Relaxed point defects in KAlTe2 (I4/mcm)

Each is one defect in a periodic cell, named by the atoms that it adds and removes. Nearby atoms may have rearranged, and its site needn't be the most stable one. Unless it was free, the lattice is the bulk crystal's, which may come from another functional.

One Te vacancy (Al12K12Te23, charge +2), loosely relaxed in r2SCAN:
47
Lattice="4.3365 4.3365 10.4548 -4.3365 -4.3365 10.4548 8.673 -8.673 0" pbc="T T T"
K 4.187 -4.228 1.724
K 0.108 -0.147 1.722
Te 5.864 -7.151 3.38
Te 2.968 -1.366 3.475
Al 4.417 -8.593 5.169
Al 0.025 -4.313 5.217
K 4.335 -4.233 5.218
K 0.102 -0.006 5.22
Te 5.764 -10.11 6.904
Te 2.908 -7.239 6.903
Te 7.361 -5.647 7.018
Te 1.435 -2.911 6.958
Te 5.782 -1.392 6.963
Te 2.951 1.452 6.96
Al 3.595 -9.413 8.093
Al 0.038 -4.301 8.723
K 4.316 -4.212 8.679
K 0.122 -0.022 8.679
Al 4.355 0.02 8.695
Al 8.742 -4.268 8.784
Te -1.395 -2.866 10.449
Te 7.241 -2.895 10.45
Te 5.756 1.416 10.446
Te 2.807 -10.191 10.453
Te 10.109 -5.776 10.45
Te 1.465 -5.739 10.451
Te 2.954 -1.373 10.454
Al 8.736 -4.274 12.113
Al 0.035 -4.303 12.177
K 4.315 -4.222 12.222
K 0.111 -0.022 12.223
Al 4.358 0.023 12.206
Al 3.579 -9.425 12.82
Te 7.359 -5.649 13.89
Te 1.437 -2.91 13.935
Te 5.782 -1.39 13.94
Te 2.95 1.45 13.942
Te 5.757 -10.113 14.001
Te 2.901 -7.242 14
Al 4.413 -8.593 15.736
Al 0.029 -4.309 15.684
K 4.332 -4.232 15.684
K 0.105 -0.007 15.682
Te 2.966 -1.367 17.434
Te 5.867 -7.149 17.509
K 4.192 -4.23 19.177
K 0.103 -0.143 19.178

One Te vacancy (Al12K12Te23, charge +1, atomic moments summing to 0.4 μB), relaxed in r2SCAN:
47
Lattice="4.3365 4.3365 10.4548 -4.3365 -4.3365 10.4548 8.673 -8.673 0" pbc="T T T"
K 4.266 -4.255 1.724
K 0.079 -0.071 1.724
Te 5.867 -7.149 3.452
Te 2.968 -1.369 3.476
Al 4.385 -8.625 5.141
Al 0.021 -4.316 5.21
K 4.345 -4.277 5.225
K 0.058 0.007 5.227
Te 5.763 -10.123 6.848
Te 2.898 -7.239 6.85
Te 1.431 -2.909 6.953
Te 5.78 -1.389 6.974
Te 2.951 1.444 6.972
Te 7.326 -5.676 7.089
Al 3.536 -9.471 8.017
Al 0.038 -4.299 8.723
K 4.328 -4.242 8.678
K 0.091 -0.008 8.674
Al 4.369 0.031 8.705
Al 8.77 -4.236 8.757
Te 10.132 -5.736 10.449
Te 5.776 1.435 10.446
Te 2.903 -10.104 10.451
Te 1.472 -5.728 10.451
Te -1.387 -2.862 10.453
Te 7.275 -2.87 10.45
Te 2.964 -1.372 10.454
Al 8.763 -4.244 12.138
Al 0.037 -4.303 12.18
K 4.327 -4.248 12.225
K 0.085 -0.01 12.228
Al 4.371 0.034 12.196
Al 3.528 -9.478 12.886
Te 7.325 -5.675 13.823
Te 1.435 -2.91 13.942
Te 5.779 -1.389 13.927
Te 2.95 1.445 13.928
Te 5.75 -10.13 14.058
Te 2.885 -7.252 14.056
Al 0.026 -4.313 15.691
K 4.348 -4.273 15.679
K 0.061 0.007 15.676
Al 4.377 -8.63 15.766
Te 5.867 -7.142 17.433
Te 2.968 -1.369 17.433
K 4.274 -4.256 19.178
K 0.076 -0.064 19.178

One Al vacancy (Al11K12Te24, charge -3), relaxed in r2SCAN:
47
Lattice="4.3365 4.3365 10.4548 -4.3365 -4.3365 10.4548 8.673 -8.673 0" pbc="T T T"
K 8.663 -8.307 1.732
K 4.711 -4.348 1.731
Te 5.737 -7.278 3.499
Te 2.932 -1.398 3.485
K 8.693 -8.622 5.228
K 4.387 -4.314 5.223
Al 4.338 -8.673 5.264
Al 4.339 0.002 5.252
Te 5.756 -10.098 6.949
Te 2.918 -7.249 6.947
Te 7.298 -5.706 6.894
Te 1.409 -2.93 6.955
Te 5.73 -1.401 7.039
Te 2.944 1.402 7.039
K 8.619 -8.585 8.697
K 4.424 -4.387 8.697
Al 0.003 -4.335 8.701
Al 8.675 -4.333 8.664
Al 4.336 -8.673 8.826
Al 4.336 -0.001 8.791
Te 2.837 -10.173 10.25
Te 5.837 -7.173 10.245
Te 1.41 -5.748 10.426
Te -1.407 -2.924 10.425
Te 10.084 -5.75 10.464
Te 7.263 -2.921 10.466
Te 2.912 -1.416 10.525
Te 5.761 1.416 10.519
K 8.299 -8.66 12.187
K 4.35 -4.701 12.186
Al -0.001 -4.337 12.187
Al 8.67 -4.341 12.2
Al 4.337 0.001 12.226
Te 1.404 -2.937 13.933
Te 5.756 -1.427 13.944
Te 2.919 1.429 13.944
Te 7.268 -5.735 13.964
Te 5.878 -10.221 14.113
Te 2.794 -7.123 14.11
Al 4.339 -8.668 15.479
K 8.626 -8.697 15.678
K 4.313 -4.383 15.682
Al 4.335 -0.001 15.663
Te 5.723 -7.299 17.349
Te 2.929 -1.406 17.418
K 8.584 -8.622 19.152
K 4.393 -4.424 19.153

One Al vacancy (Al11K12Te24, charge -2, atomic moments summing to 0.6 μB), relaxed in r2SCAN:
47
Lattice="4.3365 4.3365 10.4548 -4.3365 -4.3365 10.4548 8.673 -8.673 0" pbc="T T T"
K 8.676 -8.403 1.741
K 4.648 -4.333 1.739
Te 5.752 -7.268 3.499
Te 2.943 -1.408 3.474
Al 4.337 -8.673 5.234
K 8.69 -8.64 5.232
K 4.382 -4.318 5.224
Al 4.339 0.001 5.239
Te 5.769 -10.109 6.91
Te 2.902 -7.238 6.909
Te 1.411 -2.93 6.95
Te 7.278 -5.715 6.977
Te 5.739 -1.4 7.017
Te 2.936 1.402 7.016
Al 4.344 -8.665 8.684
K 8.664 -8.634 8.705
Al 0.002 -4.334 8.696
K 4.37 -4.33 8.704
Al 8.675 -4.337 8.724
Al 4.335 -0.002 8.769
Te 2.898 -10.13 10.229
Te 5.772 -7.215 10.242
Te 1.414 -5.749 10.422
Te -1.417 -2.925 10.422
Te 10.08 -5.758 10.494
Te 7.27 -2.913 10.492
Te 2.912 -1.414 10.507
Te 5.759 1.412 10.499
K 8.352 -8.671 12.191
K 4.337 -4.616 12.191
Al -0.002 -4.338 12.177
Al 8.669 -4.341 12.226
Al 4.337 0 12.215
Te 1.394 -2.93 13.921
Te 5.757 -1.423 13.935
Te 2.918 1.426 13.935
Te 7.254 -5.747 13.965
Te 5.821 -10.189 14.119
Te 2.855 -7.152 14.113
Al 4.337 -8.67 15.57
K 8.639 -8.69 15.676
K 4.319 -4.366 15.682
Al 4.337 0.001 15.657
Te 5.747 -7.281 17.446
Te 2.929 -1.405 17.411
K 8.649 -8.693 19.16
K 4.333 -4.365 19.158

One interstitial Te atom (Al12K12Te25, charge -2), relaxed in r2SCAN:
49
Lattice="4.3365 4.3365 10.4548 -4.3365 -4.3365 10.4548 8.673 -8.673 0" pbc="T T T"
K 4.185 -4.624 1.728
K -0.087 -0.166 1.714
Te 2.911 -1.448 3.469
Te 5.77 -7.354 3.558
K 8.617 -8.667 5.21
K 4.456 -4.409 5.207
Al 4.328 -0.07 5.234
Te 1.4 -2.941 6.95
Te 2.964 -7.205 6.985
Te 7.412 -5.761 6.955
Te 5.749 -1.468 6.973
Te 2.892 1.317 6.963
Te 5.651 -10.123 7.103
K 4.36 -4.392 8.692
Al -0.047 -4.298 8.715
K -0.045 -0.146 8.661
Al 4.299 -0.103 8.714
Al 4.437 -8.466 8.831
Al 8.936 -4.404 8.764
Te 10.709 -3.06 10.094
Te 6.112 -7.069 10.355
Te 1.357 -5.661 10.439
Te 7.079 -3.121 10.415
Te -1.554 -2.952 10.446
Te 2.924 -1.525 10.464
Te 5.755 1.258 10.458
Te 9.966 -6.426 10.582
Te 2.971 -8.945 10.9
Al 8.958 -4.34 11.927
Al -0.063 -4.319 12.18
K 4.35 -4.324 12.203
Al 4.282 -0.075 12.208
K -0.081 -0.245 12.254
Al 4.755 -8.051 12.422
Te 5.748 -10.039 13.872
Te 7.352 -5.701 13.854
Te 1.373 -2.968 13.956
Te 5.733 -1.458 13.963
Te 2.891 1.337 13.97
Te 2.933 -7.01 14.098
Al 4.327 -8.64 15.612
K 8.611 -8.625 15.646
Al 8.647 -4.386 15.715
K 4.456 -4.324 15.72
Al 4.331 -0.036 15.692
Te 5.804 -7.257 17.139
Te 2.971 -1.472 17.436
K 0.111 -0.33 19.053
K 4.478 -4.649 19.197

One interstitial Te atom (Al12K12Te25, charge -1, atomic moments summing to 0.6 μB), loosely relaxed in r2SCAN:
49
Lattice="4.3365 4.3365 10.4548 -4.3365 -4.3365 10.4548 8.673 -8.673 0" pbc="T T T"
K 4.192 -4.42 1.795
K 0.226 -0.31 1.878
Te 2.994 -1.447 3.507
Te 5.794 -7.324 3.562
Al 4.317 -8.654 5.249
K 4.461 -4.397 5.224
K 8.604 -8.631 5.252
Al 4.356 -0.019 5.252
Te 2.937 -7.115 6.911
Te 1.411 -2.918 6.925
Te 7.365 -5.718 7.012
Te 5.751 -1.46 6.969
Te 2.901 1.354 6.972
Te 5.643 -10.085 7.069
Al 4.411 -8.387 8.681
Al 0.006 -4.298 8.7
K 4.399 -4.336 8.709
K -0.107 -0.187 8.657
Al 4.286 -0.098 8.708
Al 8.96 -4.364 8.834
Te 5.927 -7.123 10.444
Te 11.034 -3.383 10.373
Te -1.504 -2.96 10.446
Te 5.75 1.258 10.448
Te 2.721 -9.084 10.507
Te 9.826 -6.388 10.499
Te 1.413 -5.632 10.457
Te 7.241 -3.046 10.456
Te 2.913 -1.516 10.461
Al 8.927 -4.38 12.071
Al -0.008 -4.297 12.203
K 4.399 -4.328 12.201
Al 4.289 -0.089 12.203
Al 4.43 -8.323 12.266
K -0.139 -0.222 12.263
Te 5.631 -10.069 13.843
Te 7.342 -5.712 13.914
Te 5.764 -1.459 13.932
Te 2.896 1.341 13.95
Te 2.912 -7.085 14.016
Te 1.399 -2.919 13.976
K 8.586 -8.629 15.649
Al 4.295 -8.641 15.652
K 4.467 -4.372 15.683
Al 4.372 -0.023 15.654
Te 5.776 -7.296 17.291
Te 3.04 -1.473 17.399
K 0.308 -0.329 18.997
K 4.223 -4.481 19.118

One interstitial K atom (Al12K13Te24, charge +1), loosely relaxed in r2SCAN:
49
Lattice="4.3365 4.3365 10.4548 -4.3365 -4.3365 10.4548 8.673 -8.673 0" pbc="T T T"
K 4.244 -4.268 1.79
K 0.282 -0.425 1.916
Te 5.818 -7.441 3.334
Te 3.004 -1.437 3.535
Al 4.39 -8.7 5.195
Al 0.048 -4.351 5.185
K 4.423 -4.306 5.188
K -0.033 -0.055 5.252
Te 3.033 -7.105 6.805
Te 7.239 -5.846 6.868
Te 1.39 -2.909 6.935
Te 5.687 -10.096 7.041
Te 5.791 -1.45 6.982
Te 2.885 1.323 6.978
Al 4.486 -8.343 8.621
Al 8.61 -4.605 8.693
Al -0.06 -4.254 8.695
K 4.341 -4.301 8.695
K -0.046 -0.159 8.693
Al 4.294 -0.117 8.703
Te 5.977 -7.093 10.446
K 11.138 -3.225 10.437
Te 5.745 1.25 10.45
Te 2.776 -8.965 10.453
Te 9.971 -6.141 10.452
Te 1.367 -5.549 10.454
Te 7.399 -3.022 10.451
Te -1.619 -2.943 10.451
Te 2.903 -1.512 10.457
Al 8.611 -4.604 12.21
Al -0.065 -4.256 12.209
K 4.348 -4.301 12.21
K -0.05 -0.157 12.209
Al 4.297 -0.114 12.203
Al 4.489 -8.341 12.28
Te 5.685 -10.096 13.86
Te 5.792 -1.453 13.922
Te 2.885 1.325 13.927
Te 7.239 -5.845 14.04
Te 1.387 -2.907 13.961
Te 3.031 -7.106 14.096
Al 4.387 -8.702 15.705
Al 0.047 -4.349 15.717
K 4.422 -4.308 15.714
K -0.029 -0.054 15.652
Te 3.011 -1.438 17.374
Te 5.817 -7.445 17.562
K 0.287 -0.433 18.985
K 4.246 -4.271 19.112

One interstitial Al atom (Al13K12Te24, charge +3), loosely relaxed in r2SCAN:
49
Lattice="4.3365 4.3365 10.4548 -4.3365 -4.3365 10.4548 8.673 -8.673 0" pbc="T T T"
K 4.277 -4.137 1.774
K 0.176 -0.01 1.778
Te 5.723 -7.26 3.39
Te 2.938 -1.366 3.503
K 4.212 -4.259 5.199
K 0.057 -0.099 5.203
Al 8.54 -4.441 5.264
Te 5.732 -10.095 6.881
Te 2.885 -7.235 6.879
Te 7.047 -5.94 6.858
Te 1.404 -2.914 6.929
Te 5.754 -1.412 6.99
Te 2.905 1.449 6.99
Al 4.406 -8.567 8.508
Al 8.381 -4.649 8.545
Al 0.009 -4.306 8.695
K 4.151 -4.276 8.667
K 0.033 -0.164 8.665
Al 4.331 0.021 8.707
Al 9.996 -2.985 9.868
Te 5.707 -7.27 10.446
Te 10.118 -5.613 10.419
Te 7.374 -2.877 10.392
Te 2.92 -1.379 10.446
Te 5.737 1.426 10.449
Te 3.068 -9.889 10.456
Te 1.418 -5.728 10.454
Te -1.408 -2.889 10.453
Al 0.004 -4.309 12.201
K 4.196 -4.265 12.217
K 0.041 -0.103 12.22
Al 4.327 0.024 12.184
Al 8.573 -4.394 12.328
Al 4.469 -8.511 12.434
Te 7.167 -5.799 13.948
Te 5.759 -1.407 13.885
Te 2.907 1.458 13.89
Te 1.4 -2.912 13.954
Te 5.777 -10.069 14.063
Te 2.911 -7.206 14.064
Al 8.642 -4.331 15.613
Al 4.347 0.036 15.614
Al 0.002 -4.31 15.71
K 4.273 -4.232 15.674
K 0.085 -0.03 15.674
Te 2.952 -1.354 17.37
Te 5.699 -7.329 17.601
K 4.232 -4.046 19.108
K 0.272 -0.074 19.111

One interstitial Al atom (Al13K12Te24, charge +2, atomic moments summing to 0.5 μB), relaxed in r2SCAN:
49
Lattice="4.3365 4.3365 10.4548 -4.3365 -4.3365 10.4548 8.673 -8.673 0" pbc="T T T"
K 4.318 -4.176 1.769
K 0.136 0.014 1.767
Te 5.703 -7.28 3.416
Te 2.934 -1.365 3.491
Al 8.562 -4.422 5.187
K 4.231 -4.27 5.192
K 0.035 -0.078 5.194
Te 7.041 -5.934 6.764
Te 5.731 -10.099 6.934
Te 2.889 -7.241 6.934
Te 1.401 -2.912 6.93
Te 5.744 -1.412 6.98
Te 2.901 1.441 6.983
Al 8.336 -4.66 8.542
Al 4.409 -8.572 8.598
Al 0.005 -4.305 8.695
K 4.198 -4.286 8.666
K 0.023 -0.115 8.667
Al 4.326 0.017 8.702
Al 10.025 -2.967 9.833
Te 5.799 -7.181 10.405
Te 1.415 -5.723 10.445
Te 10.077 -5.673 10.44
Te -1.408 -2.89 10.445
Te 7.327 -2.903 10.436
Te 2.922 -1.383 10.449
Te 5.735 1.423 10.446
Te 3.117 -9.852 10.585
Al 0.006 -4.304 12.194
K 4.234 -4.265 12.211
K 0.039 -0.073 12.211
Al 4.328 0.022 12.189
Al 8.573 -4.413 12.317
Al 4.543 -8.438 12.379
Te 5.748 -1.41 13.901
Te 2.904 1.446 13.905
Te 5.799 -10.066 13.981
Te 2.922 -7.18 13.984
Te 7.181 -5.797 13.993
Te 1.4 -2.908 13.95
Al 4.337 0.026 15.631
Al -0.003 -4.309 15.702
K 4.292 -4.282 15.687
Al 8.646 -4.334 15.664
K 0.029 -0.018 15.685
Te 2.941 -1.365 17.387
Te 5.615 -7.378 17.552
K 4.256 -4.114 19.124
K 0.198 -0.059 19.126

Te in place of one K atom (Al12K11Te25, charge +1), relaxed in r2SCAN:
48
Lattice="4.3365 4.3365 10.4548 -4.3365 -4.3365 10.4548 8.673 -8.673 0" pbc="T T T"
K 4.345 -4.338 1.617
Te 0.023 -0.043 2.865
Te 5.861 -7.441 3.328
Te 2.836 -1.252 3.313
Al 8.526 -4.392 5.184
Al 0.147 -4.281 5.164
K 4.339 -4.348 5.154
K 8.65 -8.636 5.965
Te 2.975 -7.25 6.822
Te 5.695 -1.429 6.809
Te 1.528 -2.905 6.921
Te 5.724 -10.168 7.011
Te 7.127 -5.741 6.954
Te 2.949 1.486 7.003
Al 0.04 -4.275 8.636
Al 4.381 -0.036 8.639
Al 4.292 -8.648 8.65
Al 8.637 -4.392 8.661
K 4.332 -4.328 8.671
K 0.011 -0.009 8.98
Te 2.794 -10.018 10.326
Te 5.893 1.332 10.301
Te 5.683 -7.267 10.431
Te 10.029 -5.853 10.377
Te 1.419 -5.722 10.383
Te 7.257 -2.954 10.406
Te -1.362 -2.829 10.358
Te 2.985 -1.413 10.427
Al 4.505 -0.019 12.047
Al 4.189 -8.674 12.073
Al 8.637 -4.458 12.083
K 4.337 -4.347 12.148
Al 0.04 -4.219 12.056
K 8.645 -8.679 12.294
Te 5.577 -10.193 13.802
Te 3.101 1.505 13.76
Te 2.847 -7.268 13.876
Te 7.283 -5.795 13.924
Te 1.391 -2.884 13.899
Te 5.825 -1.419 13.868
K 4.339 -4.336 15.601
Al -0.071 -4.23 15.648
Al 8.749 -4.442 15.659
K 8.668 -8.674 15.901
Te 5.68 -7.354 17.325
Te 3 -1.32 17.307
K 4.342 -4.343 19.014
K -0.006 -0.008 19.821

Te in place of one K atom (Al12K11Te25, charge +3), relaxed in r2SCAN:
48
Lattice="4.3365 4.3365 10.4548 -4.3365 -4.3365 10.4548 8.673 -8.673 0" pbc="T T T"
K 4.21 -4.453 1.726
Te 2.713 -1.109 3.309
Te 5.744 -7.328 3.473
K 8.508 -8.756 5.186
K 4.191 -4.537 5.277
Al 8.313 -4.262 5.324
Te 5.55 -1.481 6.827
Te 2.848 1.469 6.945
Te 5.815 -10.179 7.001
Te 7.116 -5.812 6.986
Te 2.896 -7.442 7.056
Te 1.295 -3.006 7.055
Al 0.037 -4.66 8.616
Al 4.477 -8.734 8.718
K 8.739 -8.576 8.667
Al 8.654 -4.436 8.694
K 4.285 -4.317 8.733
Al 4.25 -0.029 8.659
Te 5.794 -7.209 10.436
Te 10.137 -5.772 10.412
Te 7.285 -2.964 10.411
Te 5.722 1.322 10.406
Te 1.427 -5.884 10.475
Te -1.25 -2.846 10.462
Te 2.889 -1.432 10.457
Te 3.169 -10.231 10.611
Al 8.712 -4.401 12.147
Te 5.166 -12.061 12.25
Al 4.311 -8.406 12.183
Al 0.208 -4.327 12.189
K 4.442 -4.237 12.19
Al 4.311 -0.003 12.204
K 0.167 0.138 12.192
Te 2.756 -7.211 13.908
Te 7.289 -5.787 13.926
Te 1.455 -2.888 13.939
Te 2.941 1.441 13.938
Te 5.806 -9.858 13.95
Te 5.736 -1.417 13.967
K 4.373 -4.38 15.641
Al 8.703 -4.434 15.713
Al -0.075 -4.197 15.654
K 0.139 0.049 15.735
Al 4.247 -0.041 15.677
Te 5.681 -7.374 17.311
Te 2.864 -1.561 17.398
K 4.175 -4.504 19.084
K -0.026 -0.188 19.255

Te in place of one K atom (Al12K11Te25, charge -1), relaxed in r2SCAN:
48
Lattice="4.3365 4.3365 10.4548 -4.3365 -4.3365 10.4548 8.673 -8.673 0" pbc="T T T"
K 4.372 -4.298 1.763
Te 2.911 -1.437 3.465
Te 5.563 -7.115 3.563
K 8.502 -8.748 4.628
K 4.285 -4.291 5.235
Al 4.32 -0.077 5.226
Al 4.214 -8.542 5.28
Te 5.713 -9.947 6.94
Te 1.372 -2.985 6.915
Te 5.773 -1.508 6.931
Te 2.853 -7.117 7.025
Te 7.361 -5.735 7.023
Te 2.979 1.361 7.005
K 0.044 -0.089 8.521
Al 4.333 -8.514 8.714
Al 0.042 -4.345 8.747
K 4.341 -4.314 8.722
Al 4.414 -0.089 8.712
Al 8.702 -4.261 8.753
Te 2.904 -9.847 10.413
Te 2.926 -1.435 10.441
Te 5.897 1.168 10.439
Te 5.83 -7.199 10.473
Te 1.45 -5.75 10.494
Te -1.363 -2.898 10.451
Te 7.219 -2.894 10.457
Te 9.992 -5.732 10.709
Te 12.322 -4.649 11.65
Al 4.369 -8.622 12.196
Al -0.021 -4.353 12.201
K 4.293 -4.333 12.22
K -0.004 -0.108 12.201
Al 4.359 -0.05 12.204
Al 8.494 -4.216 12.359
Te 5.766 -10.066 13.929
Te 5.75 -1.502 13.948
Te 2.96 -7.242 13.989
Te 1.401 -2.985 13.964
Te 2.838 1.167 14.004
Te 7.159 -5.709 14.055
Al 4.408 -8.662 15.701
K 4.293 -4.331 15.724
Al 4.295 -0.157 15.706
K -0.009 -0.077 15.716
Te 5.823 -7.266 17.479
Te 2.95 -1.5 17.53
K 0.245 0.139 19.094
K 4.387 -4.357 19.179

Te in place of one K atom (Al12K11Te25, charge -3), relaxed in r2SCAN:
48
Lattice="4.3365 4.3365 10.4548 -4.3365 -4.3365 10.4548 8.673 -8.673 0" pbc="T T T"
K 4.295 -4.33 1.743
Te -0.045 -0.091 1.768
Te 5.645 -7.169 3.476
Te 2.905 -1.435 3.478
K 8.632 -8.634 4.944
Al 4.25 -8.539 5.194
K 4.265 -4.312 5.159
Al 4.406 -0.172 5.198
Te 7.204 -5.732 6.83
Te 1.371 -2.978 6.882
Te 5.649 -9.982 6.951
Te 2.811 -7.166 6.966
Te 5.828 -1.571 6.97
Te 3.032 1.291 6.966
K 8.693 -8.637 8.576
Al 4.217 -8.588 8.71
Al 8.548 -4.419 8.697
Al 0.052 -4.299 8.744
K 4.289 -4.345 8.682
Al 4.45 -0.132 8.717
Te 2.874 -10 10.44
Te 5.72 -7.233 10.421
Te 10.007 -5.788 10.372
Te -1.291 -2.809 10.414
Te 5.8 1.274 10.433
Te 1.407 -5.756 10.495
Te 7.203 -2.94 10.459
Te 2.939 -1.444 10.458
Al 4.346 -8.69 12.181
K 8.702 -8.632 12.196
Al -0.066 -4.317 12.212
K 4.328 -4.328 12.187
Al 8.719 -4.331 12.164
Al 4.31 0.031 12.215
Te 2.926 -7.217 13.898
Te 7.255 -5.709 13.929
Te 5.697 -1.483 13.935
Te 5.831 -9.961 13.958
Te 1.423 -2.971 13.957
Te 2.835 1.286 14.016
Al 4.369 -8.604 15.643
K 4.318 -4.369 15.701
Al 4.218 -0.141 15.695
K -0.008 -0.026 15.829
Te 5.708 -7.28 17.492
Te 2.918 -1.476 17.579
K 4.333 -4.388 19.208
K 0.047 0.014 19.499

Te in place of one K atom (Al12K11Te25, charge +2, atomic moments summing to 0.6 μB), relaxed in r2SCAN:
48
Lattice="4.3365 4.3365 10.4548 -4.3365 -4.3365 10.4548 8.673 -8.673 0" pbc="T T T"
K 4.345 -4.338 1.615
Te 0.011 -0.021 2.642
Te 5.896 -7.483 3.338
Te 2.783 -1.203 3.335
Al 8.486 -4.401 5.214
Al 0.181 -4.275 5.203
K 4.335 -4.34 5.186
K 8.659 -8.653 5.832
Te 2.99 -7.262 6.826
Te 5.681 -1.415 6.816
Te 5.755 -10.175 7.023
Te 7.133 -5.776 6.988
Te 1.529 -2.884 6.965
Te 2.919 1.496 7.023
Al 4.301 -8.664 8.656
Al 8.656 -4.407 8.669
Al 0.02 -4.265 8.655
K 4.332 -4.333 8.687
Al 4.372 -0.019 8.651
K 0.006 -0.007 8.922
Te 2.79 -10.05 10.316
Te 5.899 1.36 10.297
Te 10.065 -5.87 10.382
Te 1.399 -5.699 10.414
Te 7.279 -2.977 10.432
Te -1.397 -2.816 10.376
Te 5.677 -7.285 10.453
Te 2.996 -1.393 10.457
Al 4.15 -8.685 12.065
Al 8.651 -4.501 12.086
Al 0.025 -4.183 12.072
Al 4.543 -0.001 12.051
K 4.34 -4.343 12.171
K 8.656 -8.679 12.274
Te 5.522 -10.241 13.812
Te 3.154 1.559 13.784
Te 2.838 -7.279 13.888
Te 7.287 -5.808 13.931
Te 1.386 -2.875 13.917
Te 5.84 -1.402 13.887
K 4.337 -4.337 15.611
Al 8.749 -4.479 15.684
Al -0.076 -4.194 15.678
K 0.001 -0.002 15.885
Te 5.68 -7.373 17.317
Te 2.997 -1.307 17.312
K 4.343 -4.345 19.015
K -0.001 -0.007 19.651

Te in place of one K atom (Al12K11Te25, charge -2, atomic moments summing to 0.5 μB), loosely relaxed in r2SCAN:
48
Lattice="4.3365 4.3365 10.4548 -4.3365 -4.3365 10.4548 8.673 -8.673 0" pbc="T T T"
K 4.318 -4.349 1.743
Te 8.648 -8.688 1.754
Te 5.613 -7.203 3.471
Te 3.015 -1.475 3.488
K 8.663 -8.663 5.003
K 4.316 -4.341 5.186
Al 4.377 -0.076 5.221
Te 7.205 -5.723 6.858
Te 1.419 -2.964 6.875
Te 5.682 -10.035 6.956
Te 2.848 -7.213 6.976
Te 5.79 -1.483 6.978
Te 2.97 1.35 6.973
K 8.655 -8.679 8.576
Al 4.259 -8.64 8.714
Al 8.551 -4.386 8.691
Al 0.074 -4.299 8.715
K 4.307 -4.348 8.69
Al 4.387 -0.059 8.724
Te 5.713 -7.252 10.428
Te 9.906 -5.844 10.369
Te -1.272 -2.83 10.396
Te 2.932 -1.435 10.449
Te 2.859 -9.994 10.465
Te 1.433 -5.757 10.467
Te 7.2 -2.929 10.454
Te 5.794 1.292 10.466
Al 4.342 -8.675 12.205
K 8.671 -8.666 12.195
Al 8.666 -4.357 12.166
Al -0.029 -4.328 12.184
K 4.322 -4.348 12.189
Al 4.311 -0.014 12.219
Te 2.916 -7.213 13.914
Te 7.236 -5.737 13.942
Te 1.41 -2.95 13.948
Te 5.717 -1.482 13.934
Te 5.822 -9.955 13.979
Te 2.83 1.27 13.99
Al 4.357 -8.597 15.66
K 4.315 -4.351 15.7
Al 8.602 -4.271 15.666
Al 4.273 -0.099 15.68
K 8.664 -8.679 15.802
Te 5.703 -7.262 17.493
Te 2.933 -1.438 17.52
K 4.329 -4.352 19.202
K -0.005 -0.012 19.42

Te in place of one Al atom (Al11K12Te25, charge +2, atomic moments summing to 0.6 μB), relaxed in r2SCAN:
48
Lattice="4.3365 4.3365 10.4548 -4.3365 -4.3365 10.4548 8.673 -8.673 0" pbc="T T T"
K 4.289 -4.31 1.74
K 0.028 -0.045 1.739
Te 2.913 -1.416 3.411
Te 5.765 -7.241 3.481
K 4.207 -4.408 5.228
K -0.075 -0.124 5.229
Al 8.676 -4.342 5.57
Te 5.757 -1.433 6.809
Te 2.92 1.435 6.807
Te 5.77 -10.109 6.916
Te 2.899 -7.24 6.912
Te 1.4 -2.936 6.938
Te 7.216 -5.778 7.223
Al 4.336 -8.671 8.538
Al 4.337 -0.005 8.646
Al 0.003 -4.335 8.696
K 4.263 -4.226 8.683
K 0.125 -0.063 8.678
Al 8.675 -4.336 8.899
Te 5.8 -7.215 10.239
Te 2.892 -10.11 10.279
Te 1.429 -5.774 10.431
Te -1.424 -2.898 10.434
Te 2.938 -1.401 10.377
Te 5.736 1.399 10.368
Te 10.111 -5.783 10.545
Te 7.237 -2.893 10.546
Al -0.001 -4.341 12.139
Al 4.34 0.001 12.144
K 4.319 -4.299 12.191
Al 8.673 -4.34 12.238
K 0.048 -0.026 12.194
Te 4.359 -8.672 12.265
Te 7.244 -5.773 13.94
Te 1.423 -2.919 13.853
Te 5.74 -1.41 13.888
Te 2.937 1.409 13.885
Te 5.821 -10.164 14.389
Te 2.865 -7.202 14.368
Al 0.005 -4.334 15.545
Al 8.673 -4.337 15.643
Al 4.335 -0.002 15.642
K 4.407 -4.219 15.682
K 0.136 0.07 15.683
Te 2.939 -1.402 17.402
Te 5.785 -7.239 17.663
K 4.217 -4.279 19.133
K 0.068 -0.106 19.139

K in place of one Te atom (Al12K13Te23, charge +3), relaxed in r2SCAN:
48
Lattice="4.3365 4.3365 10.4548 -4.3365 -4.3365 10.4548 8.673 -8.673 0" pbc="T T T"
K 4.194 -4.187 1.713
K 0.148 -0.143 1.711
Te 5.833 -7.184 3.394
Te 3.015 -1.318 3.463
Al 0.064 -4.276 5.219
K 4.366 -4.179 5.201
K 0.157 0.023 5.203
Al 4.414 -8.596 5.251
Te 1.485 -2.864 6.935
Te 5.738 -10.098 7.001
Te 2.926 -7.265 7.007
Te 7.371 -5.633 6.97
Te 5.842 -1.339 6.952
Te 3 1.506 6.951
Al 3.378 -9.633 7.969
K 4.296 -4.025 8.637
K 0.309 -0.044 8.634
Al 0.098 -4.242 8.71
Al 4.426 0.09 8.683
Al 8.715 -4.294 8.791
K 5.203 -7.783 10.449
Te 7.223 -2.919 10.45
Te 5.818 1.477 10.45
Te 2.72 -10.282 10.454
Te 10.08 -5.793 10.45
Te 1.538 -5.67 10.453
Te -1.323 -2.793 10.45
Te 3.032 -1.298 10.457
Al 8.708 -4.3 12.107
Al 0.095 -4.243 12.195
Al 4.429 0.092 12.224
K 4.3 -4.027 12.268
K 0.305 -0.043 12.273
Al 3.378 -9.633 12.931
Te 5.737 -10.103 13.9
Te 2.919 -7.266 13.897
Te 7.363 -5.637 13.933
Te 1.484 -2.865 13.965
Te 5.842 -1.34 13.954
Te 3.001 1.506 13.957
Al 4.415 -8.596 15.648
Al 0.065 -4.273 15.688
K 4.359 -4.179 15.702
K 0.161 0.017 15.703
Te 3.016 -1.318 17.449
Te 5.836 -7.182 17.495
K 4.199 -4.187 19.194
K 0.149 -0.141 19.195
